Relaxed structures from a DFT study of interstitial O in amorphous Ga-Zn oxide (Ga:Zn = 5:1)

They can include metastable forms and reference structures, such as a clean host or a free molecule. Learned potentials proposed many of the starting structures, and made any amorphous part.

A periodic cell (Ga60O103Zn12, charge -2), relaxed in r2SCAN:
175
Lattice="12.8936 0 0 0 12.8936 0 0 0 12.8936" pbc="T T T"
O 3.515 12.042 0.009
O 9.232 1.037 0.139
O 0.529 4.82 0.092
O 3.571 5.55 0.147
Ga 7.386 1.225 0.208
O 11.871 2.371 0.181
O 2.128 2.764 0.26
O 0.951 0.009 0.427
O 0.171 7.439 0.391
Zn 6.154 8.636 0.381
Ga 5.407 5.361 0.504
O 2.928 8.691 0.481
Ga 12.179 9.3 0.592
Ga 2.248 4.516 0.825
Zn 9.99 12.246 0.82
O 5.188 10.275 0.956
O 11.434 11.02 0.958
O 10.664 8.244 1.221
O 8.625 3.934 1.339
O 11.138 5.676 1.276
O 5.86 6.966 1.33
O 7.957 9.431 1.265
Ga 4.932 12.199 1.292
Zn 2.283 1.141 1.461
O 0.669 10.044 1.64
O 5.664 4.176 1.816
Ga 12.841 6.272 1.821
Ga 0.076 11.848 1.758
O 7.145 1.534 2.019
Ga 12.101 2.096 1.974
Ga 2.29 9.295 2.037
O 11.514 0.359 2.259
O 3.899 0.565 2.306
Ga 7.181 3.374 2.337
Ga 10.01 4.635 2.273
O 1.503 5.278 2.367
O 8.938 11.995 2.495
O 0.907 2.114 2.703
Ga 8.519 10.218 2.816
O 11.197 3.376 2.935
O 5.95 11.963 2.9
Ga 10.424 7.545 2.967
Zn 5.214 10.084 3.009
Ga 5.757 6.821 3.114
O 3.322 10.38 3.066
O 1.925 7.934 3.21
Ga 7.627 0.215 3.274
O 12.215 7.201 3.415
O 9.5 5.978 3.466
O 0.999 12.288 3.469
Ga 2.49 6.241 3.574
O 9.656 9.029 3.711
O 4.225 5.916 3.806
O 5.939 8.527 3.815
Ga 10.724 0.138 3.912
Ga 4.729 0.393 3.965
O 7.552 3.514 4.128
Ga 0.849 1.047 4.222
O 9.197 1.123 4.174
Zn 2.291 11.029 4.53
O 4.532 2.242 4.599
O 6.581 6.161 4.618
Ga 0.591 8.006 4.606
O 7.92 10.641 4.564
O 6.516 0.673 4.707
Zn 11.847 3.254 4.729
O 0.611 9.873 4.756
O 12 1.26 4.94
Zn 8.323 5.285 4.92
O 1.47 6.361 5.074
O 10.858 11.668 5.083
Ga 6.321 2.542 5.177
O 3.703 12.349 5.232
Ga 4.897 5.484 5.54
Ga 9.198 9.421 5.538
Ga 9.22 2.223 5.646
Ga 6.444 8.076 5.584
O 1.764 1.846 5.661
O 10.18 3.785 5.737
Ga 12.091 10.476 5.717
Ga 3.505 2.713 6.045
O 12.746 4.184 6.134
O 3.122 4.511 6.078
O 8.215 7.933 6.14
Ga 7.209 11.337 6.132
O 10.933 9.085 6.167
O 5.596 3.958 6.326
O 6.032 9.87 6.286
Ga 1.418 5.153 6.417
O 7.624 2.47 6.533
O 5.091 7.071 6.526
O 3.033 9.797 6.539
O 0.407 8.033 6.613
Zn 11.231 0.038 6.837
O 8.116 5.282 6.881
O 8.775 10.666 6.953
Ga 3.729 12.73 7.03
O 9.707 1.122 7.097
Ga 11.184 4.652 7.062
O 10.656 6.425 7.132
O 12.377 11.387 7.307
O 6.893 12.745 7.291
Ga 1.153 1.476 7.38
Ga 11.663 7.946 7.44
Ga 1.892 8.721 7.433
O 4.001 1.616 7.463
Ga 4.622 9.888 7.45
O 1.954 12.689 7.641
Ga 6.903 4.179 7.696
Ga 8.847 6.72 7.761
Ga 8.079 1.234 7.979
O 12.374 1.195 8.07
O 0.957 5.453 8.148
O 2.823 7.283 8.069
O 4.642 11.599 8.149
Ga 4.69 6.958 8.388
O 1.777 2.801 8.486
Ga 0.844 11.521 8.537
Ga 8.62 9.977 8.615
O 5.912 5.488 8.735
O 11.48 4.184 8.846
O 5.139 8.704 8.811
O 7.327 2.805 8.926
O 8.729 8.2 8.887
O 1.385 9.799 8.898
Ga 6.313 12.174 8.996
Ga 0.453 3.906 9.231
O 11.888 8.313 9.166
Zn 3.369 1.954 9.43
O 7.053 10.542 9.378
O 8.971 5.757 9.471
Ga 2.06 6.256 9.452
O 8.146 0.196 9.567
O 10.051 10.711 9.63
Ga 12.342 0.93 9.895
O 5.564 0.64 9.998
O 3.832 6.186 10.092
O 4.696 3.178 10.236
Ga 10.414 4.951 10.214
O 0.472 12.323 10.194
Ga 6.325 2.279 10.37
Ga 5.137 4.934 10.354
Ga 10.993 9.264 10.384
Ga 5.845 9.437 10.424
O 0.04 2.539 10.592
O 1.187 4.977 10.581
Ga 9.421 12.234 10.55
O 10.732 0.691 10.749
Zn 8.374 7.229 10.723
Ga 1.095 9.297 10.688
O 2.984 0.605 10.818
O 1.538 7.495 10.852
O 4.939 10.957 10.975
O 9.804 3.629 11.331
O 11.402 6.155 11.3
Ga 4.611 12.722 11.421
O 7.275 8.782 11.514
O 2.187 10.509 11.453
O 12.395 9.574 11.572
O 4.749 8.492 11.657
O 9.894 8.526 11.65
O 6.228 5.253 11.772
Ga 0.299 6.261 11.753
Ga 1.823 12.32 11.754
O 7.164 2.62 11.944
Ga 10.339 2.06 12.014
Zn 3.329 7.264 12.073
O 8.971 11.419 12.129
Ga 0.513 3.067 12.27
Zn 8.137 4.399 12.28
O 8.744 6.234 12.393
Ga 3.839 10.088 12.418
Ga 8.636 9.66 12.461
O 5.932 0.153 12.801
Ga 10.389 6.87 12.799

A periodic cell (Ga60O103Zn12, charge -2), relaxed in HSE06:
175
Lattice="12.8936 0 0 0 12.8936 0 0 0 12.8936" pbc="T T T"
O 3.531 12.038 0.008
O 9.232 1.034 0.119
O 0.526 4.82 0.085
Ga 7.39 1.23 0.198
O 11.875 2.363 0.178
O 3.564 5.558 0.161
O 2.124 2.779 0.256
O 0.97 0.005 0.426
O 0.172 7.441 0.389
Zn 6.159 8.633 0.388
Ga 5.396 5.357 0.512
O 2.925 8.707 0.481
Ga 12.174 9.312 0.589
Ga 2.238 4.526 0.823
Zn 9.978 12.246 0.829
O 11.443 11.037 0.942
O 5.193 10.277 0.964
O 10.676 8.246 1.218
O 8.615 3.955 1.342
O 11.138 5.693 1.282
O 5.857 6.957 1.343
O 7.967 9.434 1.266
Ga 4.941 12.203 1.292
Zn 2.29 1.157 1.455
O 0.657 10.049 1.642
Ga 0.076 11.859 1.747
O 5.652 4.152 1.799
Ga 12.838 6.294 1.825
O 7.168 1.542 2.004
Ga 12.095 2.099 1.972
Ga 2.274 9.295 2.032
O 11.51 0.366 2.265
O 3.903 0.568 2.302
Ga 7.174 3.378 2.329
Ga 10.007 4.646 2.266
O 1.494 5.291 2.361
O 8.916 11.991 2.494
O 0.903 2.123 2.692
Ga 8.515 10.218 2.822
O 11.191 3.386 2.918
O 5.944 11.97 2.905
Ga 10.428 7.547 2.963
Zn 5.198 10.096 3.018
Ga 5.732 6.837 3.123
O 3.306 10.371 3.06
O 1.911 7.934 3.201
Ga 7.629 0.229 3.269
O 12.215 7.212 3.418
O 9.505 5.984 3.462
O 0.985 12.308 3.461
Ga 2.478 6.248 3.572
O 9.653 9.025 3.704
O 4.21 5.924 3.809
O 5.911 8.531 3.831
Ga 10.746 0.17 3.931
Ga 4.73 0.406 3.96
O 7.537 3.531 4.116
Ga 0.845 1.067 4.211
O 9.203 1.125 4.183
Zn 2.275 11.06 4.495
O 4.525 2.247 4.601
O 6.559 6.169 4.617
Ga 0.594 8.018 4.609
O 7.926 10.623 4.576
O 6.51 0.705 4.677
Zn 11.836 3.282 4.718
O 0.61 9.88 4.77
O 12.008 1.298 4.918
Zn 8.302 5.301 4.912
O 1.482 6.38 5.081
O 10.89 11.705 5.103
Ga 6.319 2.556 5.166
O 3.7 12.358 5.222
Ga 4.883 5.48 5.54
Ga 9.194 9.386 5.534
Ga 6.432 8.062 5.591
O 1.755 1.837 5.665
Ga 9.223 2.22 5.656
Ga 12.089 10.479 5.726
O 10.186 3.773 5.754
Ga 3.492 2.702 6.038
O 12.742 4.224 6.114
O 3.117 4.501 6.064
O 8.208 7.912 6.127
O 10.938 9.078 6.146
Ga 7.226 11.293 6.153
O 5.596 3.961 6.321
O 6.037 9.847 6.306
Ga 1.423 5.159 6.409
O 7.621 2.463 6.52
O 5.086 7.056 6.536
O 0.41 8.039 6.619
O 3.042 9.79 6.578
Zn 11.211 0.012 6.869
O 8.112 5.277 6.881
O 8.786 10.622 6.962
Ga 3.72 12.715 7.022
O 9.705 1.124 7.104
Ga 11.19 4.657 7.06
O 10.656 6.425 7.134
O 12.366 11.362 7.331
O 6.915 12.723 7.276
Ga 1.159 1.455 7.384
Ga 11.662 7.948 7.429
O 3.974 1.603 7.454
Ga 1.892 8.719 7.452
Ga 4.63 9.879 7.471
O 1.948 12.667 7.636
Ga 6.897 4.177 7.69
Ga 8.85 6.701 7.769
Ga 8.075 1.229 7.969
O 12.382 1.169 8.072
O 0.996 5.432 8.148
O 2.825 7.29 8.093
O 4.658 11.602 8.133
Ga 4.691 6.953 8.398
O 1.765 2.775 8.498
Ga 0.838 11.514 8.547
Ga 8.614 9.958 8.629
O 5.911 5.479 8.739
O 11.497 4.195 8.842
O 5.144 8.694 8.825
O 7.32 2.794 8.907
O 8.687 8.18 8.882
O 1.365 9.791 8.913
Ga 6.323 12.173 8.984
Ga 0.462 3.905 9.232
O 11.849 8.311 9.154
Zn 3.373 1.952 9.432
O 7.049 10.539 9.373
O 8.991 5.75 9.47
Ga 2.067 6.251 9.462
O 8.153 0.187 9.553
O 10.039 10.701 9.639
Ga 12.35 0.931 9.898
O 5.582 0.627 10
O 3.837 6.171 10.091
O 4.709 3.172 10.228
Ga 10.428 4.947 10.215
O 0.487 12.333 10.197
Ga 6.331 2.271 10.357
Ga 5.143 4.927 10.356
Ga 10.999 9.268 10.388
Ga 5.846 9.435 10.432
Ga 9.42 12.234 10.548
O 0.039 2.54 10.595
O 1.177 4.984 10.58
O 10.736 0.686 10.741
Zn 8.387 7.231 10.72
Ga 1.11 9.296 10.705
O 3.003 0.6 10.824
O 1.541 7.492 10.86
O 4.942 10.951 10.978
O 9.822 3.625 11.329
O 11.404 6.156 11.303
Ga 4.626 12.714 11.422
O 7.276 8.79 11.517
O 2.197 10.513 11.455
O 12.402 9.568 11.57
O 4.755 8.495 11.671
O 9.896 8.536 11.652
O 6.216 5.238 11.785
Ga 0.296 6.263 11.756
Ga 1.841 12.32 11.755
O 7.175 2.61 11.923
Ga 10.347 2.053 12.006
Zn 3.33 7.273 12.086
O 8.977 11.417 12.124
Ga 0.509 3.071 12.271
Zn 8.145 4.398 12.276
O 8.757 6.236 12.381
Ga 3.851 10.094 12.426
Ga 8.634 9.664 12.46
O 5.939 0.155 12.803
Ga 10.394 6.875 12.795

A periodic cell (Ga60O102Zn12), relaxed in r2SCAN:
174
Lattice="12.8936 0 0 0 12.8936 0 0 0 12.8936" pbc="T T T"
O 9.316 1.067 0.127
O 0.484 4.861 0.131
Ga 7.49 1.3 0.174
O 11.917 2.366 0.188
O 3.519 5.551 0.229
O 3.908 11.686 0.231
O 2.116 2.809 0.281
O 0.224 7.486 0.424
O 1.124 12.866 0.452
Ga 5.277 5.106 0.614
O 3.278 8.717 0.605
Ga 12.264 9.329 0.618
Zn 10.081 12.257 0.792
Ga 2.176 4.539 0.902
O 11.544 11.049 0.978
O 10.701 8.306 1.247
O 7.938 9.497 1.241
O 8.558 4.027 1.349
O 11.094 5.738 1.277
O 5.99 6.67 1.362
Ga 5.064 12.486 1.394
Zn 2.266 1.238 1.512
O 0.819 10.082 1.603
O 5.518 3.732 1.686
Ga 12.814 6.312 1.84
Ga 0.176 11.869 1.788
O 7.243 1.483 1.991
Ga 12.099 2.132 1.996
Ga 2.441 9.373 2.058
O 11.588 0.377 2.26
Ga 7.152 3.319 2.32
Ga 9.982 4.679 2.286
O 3.947 0.707 2.365
O 1.468 5.33 2.427
O 6.213 11.764 2.622
O 9.118 12.029 2.55
O 0.907 2.167 2.745
Ga 8.521 10.26 2.775
O 11.168 3.409 2.927
Ga 10.439 7.593 2.994
Ga 5.799 6.875 3.122
O 3.486 10.466 3.095
O 2.004 8.015 3.211
Ga 7.654 0.175 3.27
O 12.239 7.259 3.427
O 9.512 6.024 3.487
Zn 5.329 10.249 3.456
O 1.109 12.356 3.467
Ga 2.533 6.309 3.563
O 9.636 9.072 3.716
Ga 10.629 0.05 3.811
O 4.266 5.917 3.77
O 6 8.546 3.836
Ga 4.554 0.64 4.093
O 7.5 3.569 4.09
O 9.165 1.107 4.205
Ga 0.828 1.086 4.27
O 7.904 10.749 4.521
Zn 2.324 11.052 4.534
O 6.389 0.707 4.559
O 6.598 6.194 4.644
Ga 0.638 8.062 4.598
O 4.487 2.4 4.691
Zn 11.863 3.28 4.718
O 0.644 9.925 4.732
O 11.974 1.275 4.941
Zn 8.335 5.284 4.911
O 1.55 6.452 5.088
O 10.888 11.677 5.07
Ga 6.334 2.592 5.18
O 3.71 12.396 5.279
Ga 4.902 5.501 5.541
Ga 9.239 9.473 5.525
Ga 6.483 8.04 5.607
O 1.797 1.871 5.711
Ga 9.286 2.218 5.662
O 10.202 3.807 5.737
Ga 12.124 10.499 5.718
O 12.784 4.24 6.103
Ga 7.227 11.352 6.135
Ga 3.518 2.803 6.2
O 3.151 4.594 6.151
O 8.252 7.981 6.152
O 10.96 9.121 6.189
O 6.021 9.899 6.205
O 5.626 3.997 6.364
Ga 1.432 5.234 6.415
O 7.653 2.461 6.484
O 5.101 7.08 6.541
O 3.063 9.823 6.519
O 0.434 8.093 6.618
Zn 11.313 0.125 6.736
O 8.146 5.311 6.877
O 8.806 10.716 6.915
Ga 11.23 4.676 7.048
O 9.756 1.149 7.126
O 10.733 6.456 7.122
Ga 3.776 12.757 7.092
O 12.439 11.446 7.276
O 6.901 12.78 7.255
Ga 1.212 1.502 7.428
Ga 1.927 8.754 7.433
Ga 4.653 9.893 7.426
O 4.065 1.639 7.537
Ga 11.701 7.998 7.476
Ga 6.931 4.228 7.717
Ga 8.924 6.764 7.682
O 2.026 12.735 7.743
Ga 8.106 1.259 7.953
O 12.418 1.233 8.065
O 2.841 7.335 8.125
O 1.004 5.463 8.166
O 4.695 11.59 8.163
Ga 4.7 6.955 8.401
Ga 0.87 11.544 8.527
O 1.858 2.797 8.568
Ga 8.731 10.046 8.586
O 11.528 4.198 8.837
O 5.956 5.514 8.789
O 8.992 8.274 8.793
O 5.205 8.702 8.769
O 7.34 2.813 8.898
O 1.468 9.851 8.909
Ga 6.37 12.191 8.977
Ga 0.501 3.922 9.24
O 11.999 8.39 9.2
O 7.128 10.548 9.328
O 9.052 5.797 9.433
Zn 3.432 1.911 9.536
Ga 2.072 6.282 9.487
O 8.149 0.219 9.553
O 10.126 10.788 9.63
Ga 12.347 0.97 9.876
O 5.576 0.617 10.021
O 3.841 6.168 10.109
Ga 10.486 4.978 10.193
O 0.491 12.355 10.203
O 4.749 3.177 10.318
Ga 6.373 2.258 10.36
Ga 5.162 4.941 10.385
Ga 11.068 9.349 10.401
Ga 5.945 9.4 10.353
Ga 9.444 12.288 10.547
O 0.058 2.564 10.598
O 1.153 5.022 10.615
Zn 8.663 7.34 10.56
O 10.74 0.755 10.724
Ga 1.125 9.304 10.664
O 1.603 7.524 10.92
O 3.078 0.524 11.003
O 5.039 10.885 10.975
O 11.376 6.229 11.331
O 9.863 3.73 11.39
O 7.405 8.736 11.363
O 2.249 10.501 11.487
Ga 4.713 12.635 11.488
O 4.901 8.389 11.626
O 12.468 9.639 11.592
O 9.951 8.61 11.665
Ga 1.76 12.293 11.7
Ga 0.288 6.308 11.786
O 7.25 2.689 11.9
O 6.157 5.385 11.879
Ga 10.392 2.121 12.004
Zn 3.398 7.243 12.115
O 8.991 11.462 12.123
Ga 0.515 3.123 12.268
Zn 8.176 4.477 12.295
Ga 3.913 9.983 12.286
O 8.633 6.407 12.416
Ga 8.616 9.709 12.472
Zn 6.645 7.429 12.613
O 5.992 0.266 12.793
Ga 10.359 6.957 12.829
